Relaxed structures: P-3m1 La2O3(0001) on Pmn21 AgCu2PS4(110)

9 cells of La2O3(0001) on 2 of AgCu2PS4(110), with [11-20] along [1-11]; the film is strained by +4.5% and −3.7% in the plane and +0.0% along its normal. The learned potential PET-MAD placed the film on the substrate, for up to three pairs of terminations. DFT then relaxed up to 6 Å on each side of the interface, with the rest of the substrate held and the rest of the film rigid, and the same atoms of each slab alone.

The interface (16 Ag, 32 Cu, 54 La, 81 O, 16 P and 64 S atoms), relaxed in r2SCAN+rVV10:
263
Lattice="6.148 9.8216 0 -6.148 9.8216 0 0 0 50.4" pbc="T T F"
S -3.5 6.418 6.823
S 2.648 6.418 6.823
S -0.959 9.098 7.347
S 5.189 9.098 7.347
Ag 0.354 7.017 7.386
Ag 0.354 16.838 7.386
Cu -3.032 8.344 7.841
Cu 3.116 8.344 7.841
S -3.801 13.17 8.021
S 2.347 13.17 8.021
P -3.048 5.215 8.427
P 3.1 5.215 8.427
S -0.962 5.13 8.482
S -0.962 14.951 8.482
Cu 0.279 3.312 8.78
Cu 0.279 13.134 8.78
S -4.207 9.883 8.867
S 1.941 9.883 8.867
P -0.115 9.668 9.121
P 6.033 9.668 9.121
S -0.939 1.685 9.582
S -0.939 11.506 9.582
Cu -3.228 11.748 9.704
Cu 2.92 11.748 9.704
S 2.335 5.95 10.237
S 2.335 15.771 10.237
Cu 0.048 6.166 10.251
Cu 0.048 15.988 10.251
S -0.546 8.347 10.676
Ag -3.074 8.387 10.693
Ag 3.074 8.387 10.693
S -0.546 18.168 10.676
Ag 0.032 2.696 11.713
Ag 0.032 12.517 11.713
S -3.638 12.458 11.787
S 2.51 12.458 11.787
S -0.786 5.067 12.115
Cu -3.043 14.611 12.073
Cu 3.105 14.611 12.073
S -0.786 14.888 12.115
Cu 0.031 9.174 12.712
Cu 0.031 18.995 12.712
S -3.86 9.268 12.976
S 2.288 9.268 12.976
P -3.098 11.162 13.312
P 3.05 11.162 13.312
S -1.04 11.03 13.472
S 5.108 11.03 13.472
S 2.034 5.891 13.749
S 2.034 15.713 13.749
P -0.024 5.759 13.909
P -0.024 15.581 13.909
S -0.786 7.653 14.245
S -0.786 17.475 14.245
Cu -3.043 7.747 14.509
Cu 3.105 7.747 14.509
Cu 0.031 2.31 15.148
S -3.86 11.855 15.106
S 2.288 11.855 15.106
Cu 0.031 12.132 15.148
S -0.563 4.487 15.454
Ag -3.062 14.244 15.532
Ag 3.087 14.244 15.532
S -0.563 14.309 15.454
Ag 0.012 8.529 16.509
Ag 0.013 18.351 16.509
S -3.637 8.465 16.587
S 2.511 8.465 16.587
Cu -3.043 10.642 16.893
Cu 3.105 10.642 16.893
S -0.786 10.919 16.934
S 5.362 10.919 16.934
Cu 0.031 5.205 17.532
Cu 0.031 15.026 17.532
S 2.288 5.298 17.796
S 2.288 15.12 17.796
P -3.098 7.192 18.132
P 3.05 7.192 18.132
S -1.04 7.061 18.292
S -1.04 16.882 18.292
S -4.114 11.743 18.569
S 2.034 11.743 18.569
P -0.024 1.79 18.729
P -0.024 11.611 18.729
S -0.786 3.684 19.065
S -0.786 13.505 19.065
Cu -3.043 13.599 19.328
Cu 3.105 13.599 19.328
S -3.86 7.885 19.926
S 2.288 7.885 19.926
Cu 0.052 8.193 19.922
Cu 0.036 17.968 19.963
Ag 3.12 10.246 20.311
Ag -3.057 10.258 20.337
S -0.571 10.333 20.272
S 5.598 10.321 20.273
Ag 0.036 4.594 21.315
S 2.539 4.514 21.43
Ag -0.007 14.26 21.419
S 2.514 14.375 21.381
Cu 3.125 6.701 21.715
S -0.788 6.975 21.653
S -0.77 16.752 21.735
Cu -3.053 6.742 21.777
Cu -0.089 1.211 22.381
Cu -0.102 11.009 22.389
S -3.964 11.197 22.525
S 2.176 11.216 22.459
P 3.044 13.056 22.905
P -3.157 13.05 23.002
S -1.038 3.124 23.105
S -1.089 12.847 23.274
S 2.075 7.697 23.44
Cu -2.824 9.562 23.427
Cu 3.234 9.563 23.405
P -0.019 7.587 23.475
S -4.137 7.767 23.501
P -0.083 17.509 23.535
S -0.711 9.475 24
S 5.351 9.563 23.975
Cu 0.182 14.332 24.329
S 2.244 13.542 24.739
S 2.185 3.71 24.818
S -0.507 6.195 24.845
Ag -3.008 6.055 24.863
Cu -0.103 3.786 25.033
S -0.611 16.273 25.125
Ag 2.985 6.109 25.195
O -0.6 3.709 26.903
O 1.671 6.926 26.961
O -2.671 6.97 27.032
O -4.777 10.149 27.01
O 3.466 10.248 27.167
O 1.39 13.55 27.232
O -0.644 10.144 27.38
La -0.488 7.85 27.493
La -0.605 1.425 27.683
La -2.776 11.07 27.671
La -2.674 4.698 27.811
La -4.66 7.95 27.795
La 1.438 11.245 27.77
O -2.616 13.362 27.84
La 1.449 4.713 27.906
La 3.444 8.056 27.95
La -0.558 14.41 28.032
O -0.611 16.724 28.227
O -0.486 5.963 29.113
O -3.045 9.212 29.218
O 1.58 9.155 29.224
O 1.068 2.631 29.261
O 3.525 12.567 29.32
O 1.887 15.7 29.307
O 3.01 5.973 29.406
O 5.5 9.506 29.427
O -0.182 12.458 29.384
La -0.63 3.873 30.849
La -2.698 7.189 30.818
La 1.413 7.171 30.832
La -4.787 10.461 30.801
La -0.576 10.497 30.81
La 3.534 10.468 30.834
La 1.512 13.703 30.839
La -2.72 13.766 30.815
La -0.628 17.063 30.783
O -0.629 14.758 31.297
O -0.65 8.225 31.424
O -2.655 11.483 31.375
O -2.614 4.933 31.529
O 1.405 4.864 31.521
O -4.748 8.168 31.476
O 3.494 8.189 31.461
O 1.459 11.42 31.521
O -0.639 1.67 31.572
O -0.621 3.947 33.271
O -2.67 7.221 33.271
O 1.429 7.221 33.271
O -4.719 10.495 33.271
O -0.621 10.495 33.271
O 3.478 10.495 33.271
O -2.67 13.769 33.271
O 1.429 13.769 33.271
O -0.621 17.043 33.271
La -0.619 1.672 33.92
La -2.668 4.946 33.92
La 1.431 4.946 33.92
La -4.717 8.22 33.92
La -0.618 8.22 33.92
La 3.48 8.22 33.92
La -2.668 11.494 33.92
La 1.431 11.494 33.92
La -0.619 14.768 33.92
O 1.427 2.827 35.421
O -0.622 6.101 35.421
O 3.477 6.101 35.421
O -2.671 9.375 35.421
O 1.427 9.375 35.421
O 5.526 9.375 35.421
O -0.622 12.649 35.421
O 3.477 12.649 35.421
O 1.427 15.923 35.421
La -0.618 3.981 36.914
La -2.667 7.254 36.914
La 1.431 7.254 36.914
La -4.717 10.528 36.914
La -0.618 10.528 36.914
La 3.481 10.528 36.914
La -2.667 13.802 36.914
La 1.431 13.802 36.914
La -0.618 17.076 36.914
O -0.618 1.706 37.569
O -2.667 4.979 37.569
O 1.431 4.979 37.569
O -4.717 8.253 37.569
O -0.618 8.253 37.569
O 3.481 8.253 37.569
O -2.667 11.527 37.569
O 1.431 11.527 37.569
O -0.618 14.801 37.569
O -0.618 4.009 39.33
O -2.668 7.283 39.33
O 1.431 7.283 39.33
O -4.717 10.557 39.33
O -0.618 10.557 39.33
O 3.48 10.557 39.33
O -2.668 13.831 39.33
O 1.431 13.831 39.33
O -0.618 17.105 39.33
La -0.621 1.737 39.997
La -2.67 5.011 39.997
La 1.428 5.011 39.997
La -4.72 8.284 39.997
La -0.621 8.284 39.997
La 3.478 8.284 39.997
La -2.67 11.558 39.997
La 1.428 11.558 39.997
La -0.621 14.832 39.997
O 1.433 2.943 41.493
O -0.616 6.217 41.493
O 3.483 6.217 41.493
O -2.665 9.491 41.493
O 1.433 9.491 41.493
O 5.532 9.491 41.493
O -0.616 12.765 41.493
O 3.483 12.765 41.493
O 1.433 16.039 41.493
La -0.619 4.247 43.054
La -2.669 7.521 43.054
La 1.43 7.521 43.054
La -4.718 10.794 43.054
La -0.619 10.794 43.054
La 3.479 10.794 43.054
La -2.669 14.068 43.054
La 1.43 14.068 43.054
La -0.619 17.342 43.054
O -0.616 1.979 43.661
O -2.666 5.253 43.661
O 1.433 5.253 43.661
O -4.715 8.527 43.661
O -0.616 8.527 43.661
O 3.482 8.527 43.661
O -2.666 11.801 43.661
O 1.433 11.801 43.661
O -0.616 15.075 43.661

The strained slab of P-3m1 La2O3(0001) alone (54 La and 81 O atoms), relaxed in r2SCAN+rVV10:
135
Lattice="6.148 9.8216 0 -6.148 9.8216 0 0 0 30.24" pbc="T T F"
O -0.643 3.713 6.949
O 1.432 6.987 6.949
O -4.716 10.261 6.949
O -0.643 10.261 6.949
O 1.432 13.535 6.949
O -0.643 16.809 6.949
O -2.679 6.989 7.126
O 3.469 10.263 7.126
O -2.679 13.537 7.126
La -0.588 1.465 7.604
La -2.68 4.706 7.575
La 1.376 4.739 7.604
La -4.772 8.012 7.604
La -0.588 8.013 7.604
La 3.468 7.98 7.575
La -2.68 11.254 7.575
La 1.376 11.286 7.604
La -0.588 14.56 7.604
O 1.296 2.693 9.102
O -0.505 5.966 9.102
O 1.296 9.24 9.102
O 5.643 9.24 9.102
O -0.505 12.514 9.102
O 1.295 15.788 9.102
O 3.469 6.06 9.159
O -2.679 9.335 9.16
O 3.469 12.608 9.159
La -0.633 3.92 10.612
La -2.68 7.217 10.61
La 1.422 7.193 10.612
La -4.726 10.467 10.612
La -0.634 10.467 10.612
La 3.468 10.49 10.61
La 1.421 13.741 10.612
La -2.68 13.764 10.61
La -0.634 17.015 10.612
O -0.645 1.646 11.269
O 1.433 4.92 11.27
O -2.68 4.964 11.253
O -4.715 8.194 11.27
O -0.645 8.194 11.269
O 3.468 8.238 11.253
O -2.68 11.512 11.253
O 1.433 11.468 11.27
O -0.645 14.741 11.27
O -0.631 3.969 13.051
O -2.681 7.243 13.051
O 1.418 7.243 13.051
O -4.73 10.517 13.051
O -0.631 10.517 13.051
O 3.467 10.517 13.051
O -2.681 13.79 13.051
O 1.418 13.79 13.051
O -0.631 17.064 13.051
La -0.629 1.694 13.7
La -2.679 4.968 13.7
La 1.42 4.968 13.7
La -4.728 8.242 13.7
La -0.629 8.242 13.7
La 3.469 8.242 13.7
La -2.679 11.515 13.7
La 1.42 11.515 13.7
La -0.629 14.789 13.7
O 1.417 2.849 15.201
O -0.633 6.123 15.201
O 3.466 6.123 15.201
O -2.682 9.397 15.201
O 1.417 9.397 15.201
O 5.515 9.397 15.201
O -0.633 12.671 15.201
O 3.466 12.671 15.201
O 1.417 15.944 15.201
La -0.629 4.002 16.694
La -2.678 7.276 16.694
La 1.421 7.276 16.694
La 3.47 10.55 16.694
La -4.728 10.55 16.694
La -0.629 10.55 16.694
La -2.678 13.824 16.694
La 1.421 13.824 16.694
La -0.629 17.098 16.694
O -0.629 1.727 17.348
O -2.678 5.001 17.348
O 1.421 5.001 17.348
O -4.727 8.275 17.348
O -0.629 8.275 17.348
O 3.47 8.275 17.348
O -2.678 11.549 17.348
O 1.421 11.549 17.348
O -0.629 14.823 17.348
O -0.629 4.031 19.109
O -2.679 7.305 19.109
O 1.42 7.305 19.109
O -4.728 10.579 19.109
O -0.629 10.579 19.109
O 3.469 10.579 19.109
O -2.679 13.852 19.109
O 1.42 13.852 19.109
O -0.629 17.126 19.109
La -0.632 1.758 19.777
La -2.681 5.032 19.777
La 1.417 5.032 19.777
La -4.731 8.306 19.777
La -0.632 8.306 19.777
La 3.467 8.306 19.777
La -2.681 11.58 19.777
La 1.417 11.58 19.777
La -0.632 14.854 19.777
O 1.423 2.965 21.273
O -0.627 6.239 21.273
O 3.472 6.239 21.273
O -2.676 9.513 21.273
O 1.423 9.513 21.273
O 5.521 9.513 21.273
O -0.627 12.787 21.273
O 3.472 12.787 21.273
O 1.423 16.061 21.273
La -0.63 4.268 22.833
La -2.679 7.542 22.833
La 1.419 7.542 22.833
La -4.729 10.816 22.833
La -0.63 10.816 22.833
La 3.469 10.816 22.833
La -2.679 14.09 22.833
La 1.419 14.09 22.833
La -0.63 17.364 22.833
O -0.627 2.001 23.441
O -2.676 5.275 23.441
O 1.422 5.275 23.441
O -4.726 8.549 23.441
O -0.627 8.549 23.441
O 3.471 8.549 23.441
O -2.676 11.822 23.441
O 1.422 11.822 23.441
O -0.627 15.096 23.441
